Relaxed structures: amorphous C52H48 at 1.373 g/cm³

A learned potential made each cell by melting and quenching, and DFT then relaxed it at 0 K.

A cell of the glass, at a fixed density (78 C and 72 H atoms), relaxed in r2SCAN+rVV10:
150
Lattice="10.6877 0 0 0 10.6877 0 0 0 10.6877" pbc="T T T"
C 5.369 5.391 0.039
H 7.141 9.284 0.126
C 4.923 7.815 0.226
C 5.101 2.231 0.366
C 2.147 5.65 0.356
H 9.201 7.924 0.431
C 5.897 1.068 0.489
C 2.654 4.41 0.475
H 10.058 3.807 0.8
C 9.352 4.637 0.898
H 2.489 6.437 1.025
C 7.768 9.429 0.99
H 7.518 3.589 1.198
C 8.916 8.676 1.162
C 2.983 9.615 1.191
H 9.904 5.479 1.327
C 4.901 5.12 1.438
C 4.319 2.668 1.453
C 3.713 4.065 1.479
H 2.242 10.323 1.541
C 4.557 7.769 1.629
C 6.192 0.533 1.741
C 8.187 4.222 1.796
H 0.982 7.896 1.939
H 5.71 4.608 1.976
H 7.605 5.132 2.01
H 6.676 7.205 2.043
C 7.319 10.338 1.955
C 3.578 8.761 2.141
C 9.759 8.993 2.237
C 4.643 6.36 2.281
H 3.279 4.191 2.481
C 5.722 7.318 2.545
C 0.417 8.618 2.508
C 4.42 1.967 2.68
C 5.487 1.02 2.874
H 0.035 5.095 2.981
C 8.432 3.521 3.093
H 3.915 6.245 3.081
C 9.335 9.946 3.216
C 8.005 10.422 3.205
H 7.691 2.761 3.342
H 2.489 2.515 3.438
H 5.759 7.831 3.498
C 3.351 8.978 3.511
C 0.901 9.451 3.52
H 1.792 6.168 3.608
C 3.517 2.306 3.729
C 10.51 4.635 3.94
H 8.937 6.929 3.912
C 9.388 3.741 4.011
C 2.222 9.683 4.028
C 10.494 10.261 4.002
C 5.948 0.609 4.145
H 4.143 8.727 4.216
C 7.224 0.127 4.336
H 5.776 3.209 4.304
H 7.457 7.818 4.581
C 1.82 5.845 4.652
H 2.765 5.318 4.838
C 8.441 7.398 4.755
C 0.048 0.622 4.861
H 9.322 3.159 4.923
C 0.66 4.952 4.948
H 6.619 5.428 4.887
C 2.387 0.013 5.001
H 5.323 0.778 5.004
H 9.938 1.32 5.056
C 3.868 2.699 5.068
C 5.137 3.251 5.183
H 4.964 5.911 5.337
H 1.825 6.744 5.273
H 3.369 0.153 5.441
C 1.337 0.883 5.366
C 5.893 5.468 5.704
H 8.678 10.019 5.668
C 7.777 10.625 5.734
H 7.712 3.426 5.923
C 9.027 7.479 5.942
C 1.581 2.196 5.998
H 8.097 0.921 6.111
C 2.874 2.793 6.068
H 10.032 7.071 6.052
C 5.68 4.062 6.285
C 0.493 2.942 6.407
C 0.491 4.437 6.388
H 2.828 8.409 6.414
H 6.302 6.111 6.485
H 6.399 7.967 6.518
H 10.233 2.448 6.59
C 6.827 10.038 6.736
C 7.043 3.545 6.776
H 10.236 4.813 6.806
H 5.656 1.105 6.859
H 3.026 3.531 6.851
H 3.271 5.896 6.887
H 1.303 4.859 6.995
H 4.97 4.102 7.116
C 5.799 0.087 7.21
H 1.456 7.593 7.165
C 8.462 8.087 7.186
C 7.003 8.595 7.192
H 6.97 2.591 7.301
C 2.5 7.885 7.317
H 7.501 4.271 7.456
H 9.123 8.903 7.51
C 3.385 6.689 7.628
H 4.439 6.974 7.637
H 3.333 1.07 7.829
H 8.565 7.337 7.984
H 2.51 8.61 8.132
C 4.881 10.316 8.222
H 8.457 0.11 8.466
C 3.684 0.319 8.531
H 10.234 10.594 8.519
H 3.168 6.264 8.61
H 6.943 6.276 8.632
C 6.483 8.449 8.635
H 2.053 2.429 8.792
H 5.707 4.737 8.781
C 5.221 9.193 8.942
H 5.621 2.431 8.991
C 9.36 0.296 9.054
H 0.032 7.544 9.087
C 6.393 7.049 9.153
H 7.275 8.981 9.205
C 9.499 1.753 9.314
C 1.295 1.853 9.322
H 0.883 5.276 9.347
H 8.574 2.323 9.39
C 10.661 2.428 9.378
H 10.609 3.51 9.426
H 9.544 5.318 9.504
C 2.941 0.039 9.659
H 8.127 4.304 9.827
C 5.458 4.379 9.773
C 1.664 0.683 9.886
C 5.345 3.004 9.874
C 0.735 7.3 9.876
C 1.202 6.055 10.037
H 9.258 10.406 9.977
C 4.519 8.889 10.128
C 8.782 5.073 10.244
H 6.461 0.743 10.307
C 5.653 6.742 10.27
H 8.171 5.966 10.384
H 0.952 0.164 10.526
H 2.314 3.621 10.498
H 1.064 8.12 10.506
C 3.444 9.734 10.577

A cell of the glass, at a fixed density (78 C and 72 H atoms), relaxed in r2SCAN+rVV10:
150
Lattice="10.6877 0 0 0 10.6877 0 0 0 10.6877" pbc="T T T"
H 6.566 1.685 0.106
C 1.068 6.988 0.193
H 7.549 7.873 0.177
H 1.834 4.363 0.315
C 9.675 8.373 0.258
C 3.827 8.878 0.347
H 1.823 1.957 0.433
H 7.405 5.496 0.435
H 4.36 6.804 0.432
C 7.401 4.393 0.485
C 3.419 7.372 0.483
C 9.168 2.56 0.563
H 9.539 4.679 0.558
H 0.924 0.283 0.791
H 5.054 1.078 0.792
H 10.202 2.338 0.855
C 8.245 8.314 0.9
C 5.983 1.593 1.024
C 8.803 3.983 0.987
H 10.306 8.911 0.962
H 7.954 9.372 0.981
H 8.539 1.839 1.1
C 1.919 10.614 1.051
C 6.272 4.077 1.452
H 5.421 9.771 1.5
C 1.388 7.148 1.614
H 6.527 0.942 1.724
C 5.682 2.9 1.669
C 4.463 9.282 1.719
C 2.725 7.193 1.784
H 5.933 4.924 2.05
H 8.858 4.088 2.076
H 7.71 6.591 2.149
C 2.467 0.235 2.245
C 7.978 7.646 2.221
H 4.891 2.866 2.418
H 10.119 6.823 2.418
H 5.626 7.563 2.436
H 0.156 9.359 2.587
C 3.655 10.211 2.603
C 0.4 7.198 2.744
C 4.777 8.168 2.75
H 1.179 1.872 2.939
C 3.551 7.26 3.01
C 1.942 1.158 3.252
H 3.911 6.246 3.252
H 8.534 10.236 3.251
C 0.258 8.616 3.381
H 0.761 6.52 3.521
C 7.911 8.156 3.463
H 6.076 9.503 3.842
H 2.97 7.6 3.875
H 1.217 8.852 3.853
C 4.035 10.09 3.882
C 5.095 9.038 3.975
C 8.477 9.445 4.01
H 7.604 7.461 4.246
H 6.165 3.565 4.351
C 9.86 8.859 4.389
C 2.446 1.207 4.505
H 0.827 3.698 4.681
H 8.446 2.347 4.805
H 4.511 3.108 4.754
H 5 4.794 4.796
H 6.81 1.711 4.928
H 5.12 8.513 4.923
C 3.417 0.157 4.995
C 5.329 3.784 5.017
H 10.094 1.826 5.138
H 2.463 4.217 5.059
H 0.107 5.992 5.138
H 9.637 3.526 5.286
C 1.627 3.606 5.421
H 4.613 6.7 5.384
C 8.023 10.004 5.448
H 8.733 0.145 5.528
H 4.211 0.675 5.541
C 9.299 2.501 5.464
C 2.068 2.148 5.61
H 1.813 9.492 5.649
C 9.837 8.491 5.686
C 6.431 1.267 5.837
H 7.69 4.291 5.841
H 6.222 6.149 5.835
C 2.741 9.92 6.038
C 0.291 6.349 6.146
C 6.764 10.62 6.103
H 1.281 1.649 6.194
C 5.29 6.55 6.229
H 2.913 2.171 6.31
H 3.415 9.103 6.311
H 7.879 8.086 6.435
C 8.573 8.935 6.356
C 5.725 3.57 6.5
C 10.664 7.619 6.487
H 5.496 7.537 6.647
C 5.727 2.072 6.726
C 1.207 4.031 6.835
C 7.205 4.075 6.798
C 9.007 2.329 6.933
H 2.511 10.472 6.955
H 10.415 0.708 7.151
H 0.537 3.266 7.236
C 0.611 5.369 7.163
H 7.131 5.02 7.336
C 4.622 5.711 7.276
C 6.176 10.074 7.253
H 2.104 3.935 7.449
C 4.782 4.337 7.43
H 8.709 9.315 7.37
C 8.091 3.144 7.595
H 8.584 6.469 7.617
H 6.398 9.057 7.554
C 9.774 1.414 7.675
C 5.089 1.503 7.842
C 0.187 8.011 7.928
H 3.682 7.497 7.957
C 5.298 0.115 8.074
C 3.778 6.428 8.133
H 1.269 8.075 8.083
H 10.465 9 8.146
C 0.241 5.622 8.439
C 4.091 3.703 8.494
C 8.778 6.765 8.648
C 4.217 2.285 8.685
C 10.294 6.932 8.86
H 8.228 7.687 8.856
C 8.074 3.17 9.038
C 9.803 1.464 9.069
H 0.313 4.834 9.186
C 3.091 5.864 9.192
C 4.571 10.206 9.185
H 6.344 4.433 9.251
H 8.401 5.976 9.3
C 3.246 4.474 9.374
H 2.325 7.734 9.393
H 10.486 0.814 9.612
C 3.35 1.617 9.613
H 5.576 8.325 9.694
C 3.477 0.23 9.767
C 9.034 2.38 9.761
C 7.177 3.961 9.759
C 4.78 9.04 9.88
H 1.992 9.435 9.982
C 2.412 6.905 10.092
H 9.535 9.083 10.114
C 2.472 3.783 10.341
C 10.553 7.282 10.318
C 2.467 2.431 10.404
C 2.702 9.941 10.655

A cell of the glass, at a fixed density (78 C and 72 H atoms), relaxed in r2SCAN+rVV10:
150
Lattice="10.6877 0 0 0 10.6877 0 0 0 10.6877" pbc="T T T"
C 4.636 0.123 0.045
C 10.267 1.617 0.022
H 7.097 4.124 0.117
H 0.848 8.103 0.094
H 5.156 5.35 0.176
H 3.354 7.641 0.214
H 1.755 9.714 0.218
H 9.234 1.419 0.299
H 10.464 2.655 0.306
H 8.628 5.716 0.269
H 0.224 0.966 0.62
C 4.257 5.722 0.666
C 1.298 8.866 0.72
H 8.308 10.271 0.728
C 3.275 4.601 0.845
H 5.443 8.24 0.959
H 1.455 2.799 1.244
C 8.517 8.196 1.192
C 4.967 0.232 1.387
H 6.841 5.988 1.436
H 1.167 6.197 1.393
C 8.249 9.599 1.586
H 5.379 1.205 1.661
H 3.186 1.562 1.748
C 4.946 7.868 1.846
C 2.722 4.275 2.027
C 4.786 6.381 1.99
H 8.423 7.437 1.967
H 7.254 9.7 2.037
C 1.278 8.77 2.057
C 1.557 3.345 2.188
C 6.176 5.776 2.276
C 0.658 6.402 2.331
H 8.967 9.939 2.343
H 10.027 1.979 2.425
H 6.096 4.689 2.402
C 0.192 3.944 2.537
C 4.422 10.194 2.5
H 1.69 9.583 2.645
C 9.863 3.002 2.735
C 4.467 8.772 2.747
C 2.882 1.353 2.769
C 0.702 7.665 2.798
C 10.591 5.285 2.884
C 1.883 2.231 3.223
C 3.142 4.939 3.215
C 3.947 6.029 3.181
H 6.603 6.199 3.186
H 0.058 0.046 3.268
C 3.549 0.272 3.358
C 8.707 3.287 3.429
H 7.965 2.512 3.577
C 9.463 5.531 3.691
H 0.317 7.893 3.791
H 5.907 1.643 3.971
C 8.551 4.535 4.044
H 9.279 6.55 4.013
C 3.984 8.276 4.041
H 2.615 4.69 4.127
C 10.594 0.12 4.337
C 3.864 6.926 4.266
C 1.144 2.22 4.39
H 7.562 9.675 4.359
H 0.713 3.175 4.684
H 6.789 8.134 4.739
H 8.545 8.257 4.675
C 3.263 10.475 4.68
H 4.16 3.086 4.834
H 9.98 10.059 4.818
H 5.889 0.158 4.926
C 6.154 1.219 4.948
H 6.632 3.996 4.878
C 0.449 1.138 5.035
C 7.446 4.709 4.985
C 7.636 8.783 4.982
C 3.526 9.19 5.049
H 7.236 1.266 5.098
H 2.792 0.477 5.364
C 3.428 6.412 5.596
H 1.23 4.66 5.657
H 3.724 5.369 5.719
C 4.459 2.807 5.841
C 1.952 6.655 5.936
H 10.466 8.347 5.902
C 5.422 1.91 6.041
C 7.382 5.593 5.983
C 1.012 5.62 6.116
H 8.184 6.296 6.178
H 8.727 1.426 6.343
C 1.818 7.948 6.333
C 3.192 8.609 6.418
C 0.186 1.297 6.476
H 5.133 7.537 6.455
C 7.678 9.136 6.462
C 4.075 7.321 6.649
H 3.936 3.289 6.662
H 6.533 5.606 6.662
C 0.509 8.552 6.696
H 8.502 9.817 6.693
H 9.966 3.552 6.762
H 0.583 9.632 6.813
H 6.752 9.625 6.786
H 2.243 1.599 6.868
C 9.582 1.366 7.006
H 5.712 1.632 7.055
C 10.683 5.608 7.057
H 7.822 8.247 7.081
C 1.267 1.464 7.317
H 2.67 10.453 7.344
C 9.983 4.416 7.405
C 3.319 9.606 7.534
H 4.354 9.95 7.63
H 3.7 1.258 8.033
C 10.325 6.626 8.043
C 3.802 6.759 7.97
C 0.014 7.929 7.974
H 5.728 3.562 8.138
H 2.878 6.194 8.052
H 6.253 7.8 8.302
C 9.429 1.602 8.378
H 3.011 9.167 8.486
C 9.261 4.563 8.573
C 1.129 1.388 8.73
H 10.58 8.597 8.819
C 8.227 2.269 8.917
H 3.649 2.734 8.876
C 3.577 1.649 9.048
C 8.232 3.655 9.043
C 9.5 5.937 9.068
C 5.788 3.47 9.233
C 4.448 7.046 9.163
C 5.712 7.594 9.217
C 10.49 1.451 9.252
C 7.168 1.488 9.454
H 6.902 5.289 9.484
H 7.312 0.415 9.555
C 2.235 1.367 9.568
C 5.908 2.024 9.636
H 4.887 3.918 9.645
C 7.011 4.227 9.71
C 4.765 1.219 9.845
H 8.986 8.583 9.879
H 2.659 6.32 10.019
H 6.255 7.771 10.134
C 9.019 6.439 10.244
C 3.615 6.719 10.371
H 3.928 10.027 10.459
H 2.114 1.26 10.639
H 2.857 4.178 10.618
C 8.882 7.811 10.639
